Relaxed structures: P4/nmm TmOI(001) on P21/c TaON(111)

6 cells of TmOI(001) on 2 of TaON(111), with [100] along [10-1]; the film is strained by +4.2% and +0.0% in the plane and −2.6% along its normal. The learned potential PET-MAD placed the film on the substrate, for up to three pairs of terminations. DFT then relaxed up to 6 Å on each side of the interface, with the rest of the substrate held and the rest of the film rigid, and the same atoms of each slab alone.

The interface (24 I, 56 N, 80 O, 56 Ta and 24 Tm atoms), relaxed in r2SCAN+rVV10:
240
Lattice="4.0817 6.5724 0 -10.044 6.5724 0 0 0 50.4" pbc="T T F"
O -1.153 1.252 7.14
O -4.134 7.824 7.14
N -7.026 8.486 7.341
N 0.037 8.486 7.341
O -9.031 6.114 7.468
O -1.968 6.114 7.468
N -5.738 5.186 7.562
N 1.325 5.186 7.562
Ta -3.998 6.147 8.09
Ta 3.065 6.147 8.09
Ta -7.304 6.607 8.055
Ta -0.241 6.607 8.055
Ta -2.244 2.42 8.318
Ta 1.749 3.251 8.292
Ta -5.225 8.993 8.318
Ta -1.232 9.823 8.292
N -3.519 4.091 8.633
N -6.5 10.664 8.633
O -0.311 3.184 8.706
O -3.292 9.756 8.706
N -5.484 7.248 9.179
N 1.579 7.248 9.179
O -8.288 7.982 9.365
O -1.226 7.982 9.365
O -7.597 5.623 9.801
O -0.534 5.623 9.801
N -3.35 6.269 10.022
N 3.713 6.269 10.022
O -5.471 3.898 10.243
O 1.592 3.898 10.243
N -2.194 2.898 10.414
N -5.176 9.471 10.414
Ta -0.428 3.874 10.782
Ta -3.572 4.359 10.762
Ta -3.41 10.447 10.782
Ta -6.553 10.932 10.762
Ta -8.65 6.983 11.069
Ta -1.587 6.983 11.069
Ta -4.776 7.443 11.072
Ta 2.287 7.443 11.072
N -0.013 1.858 11.416
N -2.994 8.431 11.416
O -6.759 7.419 11.598
O 0.303 7.419 11.598
N -1.863 5.051 11.823
N -4.844 11.623 11.823
O -4.64 5.738 12.081
O 2.423 5.738 12.081
O -4.044 3.359 12.511
O -7.025 9.931 12.511
N 0.247 4.057 12.751
N -2.734 10.629 12.751
O -1.926 1.705 13.017
O -4.907 8.277 13.017
N -8.681 7.259 13.172
N -1.618 7.259 13.172
Ta -0.031 2.146 13.518
Ta -3.013 8.719 13.518
Ta -6.886 8.227 13.566
Ta 0.177 8.227 13.566
Ta -5.075 4.742 13.811
Ta 1.988 4.742 13.811
Ta -1.202 5.234 13.762
Ta -4.183 11.806 13.762
N -6.47 6.202 14.156
N 0.593 6.202 14.156
O -3.181 5.183 14.311
O -6.162 11.756 14.311
N 1.71 2.832 14.577
N -1.272 9.404 14.577
O -1.063 3.529 14.817
O -4.044 10.102 14.817
O -0.46 1.133 15.252
O -3.441 7.705 15.252
N -6.213 8.403 15.492
N 0.85 8.403 15.492
O -8.386 6.051 15.758
O -1.323 6.051 15.758
N -5.097 5.033 15.913
N 1.966 5.033 15.913
Ta -3.302 6.001 16.307
Ta -6.491 6.493 16.259
Ta 0.572 6.493 16.259
Ta -6.283 12.574 16.307
Ta -7.662 9.58 16.504
Ta -0.599 9.58 16.504
Ta -1.491 2.516 16.552
Ta -4.472 9.089 16.552
N -2.885 3.976 16.897
N -5.866 10.548 16.897
O 0.403 2.958 17.053
O -2.578 9.53 17.053
N -4.75 7.178 17.318
N 2.313 7.178 17.318
O -7.523 7.876 17.558
O -0.46 7.876 17.558
O -6.919 5.479 17.994
O 0.143 5.479 17.994
N -2.629 6.177 18.233
N -5.61 12.75 18.233
O -4.802 3.826 18.499
O 2.261 3.826 18.499
N -1.513 2.807 18.654
N -4.494 9.38 18.654
Ta 0.282 3.775 19.048
Ta -2.907 4.267 19
Ta -2.699 10.348 19.048
Ta -5.888 10.839 19
Ta -1.096 0.782 19.245
Ta -4.077 7.354 19.245
Ta -7.951 6.863 19.293
Ta -0.888 6.863 19.293
N 0.699 1.75 19.638
N -2.282 8.322 19.638
O -6.056 7.304 19.794
O 1.007 7.304 19.794
N -1.166 4.952 20.059
N -4.147 11.525 20.059
O -3.939 5.65 20.299
O 3.124 5.65 20.299
O -3.341 3.269 20.732
O -6.323 9.84 20.722
N 0.947 3.969 20.981
N -2.027 10.537 20.981
O -1.223 1.6 21.214
O -4.201 8.17 21.212
N -7.971 7.144 21.39
N -0.909 7.147 21.393
Ta 0.671 2.026 21.737
Ta -6.183 8.133 21.737
Ta -2.309 8.599 21.739
Ta 0.879 8.134 21.75
Ta -4.41 4.637 22.043
Ta 2.645 4.642 22.031
Ta -7.551 5.141 22.012
Ta -0.492 5.147 22.018
N -5.773 6.113 22.392
N 1.285 6.119 22.394
O -5.483 11.672 22.542
O -2.5 5.104 22.563
N -7.607 9.294 22.772
N -0.544 9.295 22.798
O -0.377 3.401 23.009
O -3.358 9.97 23.002
O 0.283 1.026 23.416
O -2.707 7.591 23.427
N -2.495 1.762 23.648
N -5.471 8.334 23.629
O -7.667 5.849 24.093
O -0.605 5.862 24.109
N -4.461 4.906 24.173
N 2.591 4.898 24.153
Ta -2.664 5.763 24.513
Ta -5.74 6.582 24.477
Ta 1.332 6.573 24.492
Ta -5.643 12.323 24.487
Ta -0.671 2.404 24.749
Ta -3.966 2.854 24.737
Ta -3.662 8.972 24.743
Ta -6.957 9.432 24.695
N -2.212 3.828 25.22
N -5.214 10.399 25.203
O 1.061 2.879 25.304
O -1.935 9.443 25.319
N 3.153 7.051 25.447
N -3.938 7.083 25.479
O -6.811 7.771 25.674
O 0.293 7.769 25.724
I -4.246 3.877 28.306
I 1.611 4.925 28.261
I -7.617 6.01 28.314
I -1.843 6.922 28.325
I -0.788 1.903 28.356
I -5.202 9.098 28.387
Tm -1.345 4.37 30.228
Tm -4.685 6.544 30.219
Tm 0.698 7.647 30.203
Tm -8.041 8.741 30.207
Tm -2.666 9.836 30.228
Tm -5.989 12.017 30.235
O 0.342 3.279 31.221
O -3.021 5.449 31.227
O 2.377 6.559 31.207
O -6.372 7.634 31.216
O -0.978 8.736 31.209
O -4.328 10.924 31.244
O -2.379 2.725 31.254
O -5.725 4.909 31.253
O -0.302 6.002 31.255
O -9.067 7.112 31.25
O -3.66 8.174 31.269
O -7.014 10.371 31.252
Tm -0.693 1.633 32.25
Tm -4.047 3.807 32.26
Tm 1.36 4.912 32.26
Tm -7.388 6.005 32.264
Tm -1.988 7.094 32.26
Tm -5.348 9.271 32.263
I -1.343 4.357 34.132
I -4.691 6.548 34.132
I 0.698 7.643 34.132
I -8.039 8.739 34.132
I -2.65 9.834 34.132
I -5.998 12.025 34.132
I -0.69 1.619 37.261
I -4.038 3.81 37.261
I 1.351 4.905 37.261
I -7.386 6 37.261
I -1.997 7.096 37.261
I -5.345 9.287 37.261
Tm -1.344 4.36 39.127
Tm -4.692 6.551 39.127
Tm 0.696 7.646 39.127
Tm -8.04 8.742 39.127
Tm -2.652 9.837 39.127
Tm -6 12.028 39.127
O -2.365 2.719 40.225
O 0.331 3.266 40.194
O -5.713 4.91 40.225
O -3.017 5.457 40.194
O -0.324 6.005 40.225
O 2.372 6.552 40.194
O -9.06 7.101 40.225
O -6.365 7.648 40.194
O -3.672 8.196 40.225
O -0.976 8.743 40.194
O -7.02 10.387 40.225
O -4.324 10.934 40.194
Tm -0.69 1.626 41.293
Tm -4.038 3.817 41.293
Tm 1.35 4.912 41.293
Tm -7.386 6.008 41.293
Tm -1.998 7.103 41.293
Tm -5.345 9.294 41.293
I -1.344 4.36 43.194
I -4.692 6.551 43.194
I 0.697 7.647 43.194
I -8.04 8.742 43.194
I -2.651 9.837 43.194
I -5.999 12.028 43.194

The strained slab of P4/nmm TmOI(001) alone (24 I, 24 O and 24 Tm atoms), relaxed in r2SCAN+rVV10:
72
Lattice="4.0817 6.5724 0 -10.044 6.5724 0 0 0 28.8" pbc="T T F"
I -0.679 1.603 7.045
I -4.027 3.793 7.045
I 1.342 4.902 7.045
I -7.373 5.986 7.045
I -2.006 7.092 7.045
I -5.353 9.286 7.045
Tm -1.342 4.351 8.928
Tm -4.69 6.542 8.928
Tm 0.699 7.637 8.927
Tm -8.038 8.733 8.928
Tm -2.649 9.828 8.927
Tm -5.997 12.018 8.927
O 0.332 3.255 9.933
O -3.016 5.446 9.934
O 2.373 6.541 9.933
O -6.364 7.637 9.934
O -0.975 8.732 9.933
O -4.323 10.923 9.933
O -2.362 2.707 9.965
O -5.71 4.897 9.965
O -0.322 5.994 9.965
O -9.058 7.088 9.965
O -3.67 8.185 9.965
O -7.018 10.376 9.965
Tm -0.688 1.611 10.972
Tm -4.036 3.802 10.972
Tm 1.352 4.899 10.972
Tm -7.384 5.994 10.972
Tm -1.996 7.089 10.972
Tm -5.344 9.28 10.972
I -1.342 4.348 12.854
I -4.69 6.539 12.854
I 0.699 7.635 12.854
I -8.038 8.73 12.854
I -2.649 9.825 12.854
I -5.997 12.016 12.854
I -0.689 1.61 15.983
I -4.037 3.801 15.983
I 1.352 4.896 15.983
I -7.385 5.992 15.983
I -1.996 7.087 15.983
I -5.344 9.278 15.983
Tm -1.343 4.351 17.849
Tm -4.691 6.542 17.849
Tm 0.697 7.638 17.849
Tm -8.039 8.733 17.849
Tm -2.651 9.828 17.849
Tm -5.998 12.019 17.849
O -2.363 2.711 18.947
O 0.332 3.258 18.916
O -5.711 4.901 18.947
O -3.016 5.448 18.916
O -0.323 5.997 18.947
O 2.373 6.544 18.916
O -9.059 7.092 18.947
O -6.364 7.639 18.916
O -3.671 8.188 18.947
O -0.975 8.735 18.916
O -7.019 10.378 18.947
O -4.323 10.925 18.916
Tm -0.689 1.617 20.015
Tm -4.037 3.808 20.015
Tm 1.352 4.904 20.015
Tm -7.385 5.999 20.015
Tm -1.996 7.094 20.015
Tm -5.344 9.285 20.015
I -1.343 4.352 21.916
I -4.691 6.543 21.916
I 0.698 7.638 21.916
I -8.039 8.733 21.916
I -2.65 9.829 21.916
I -5.998 12.02 21.916
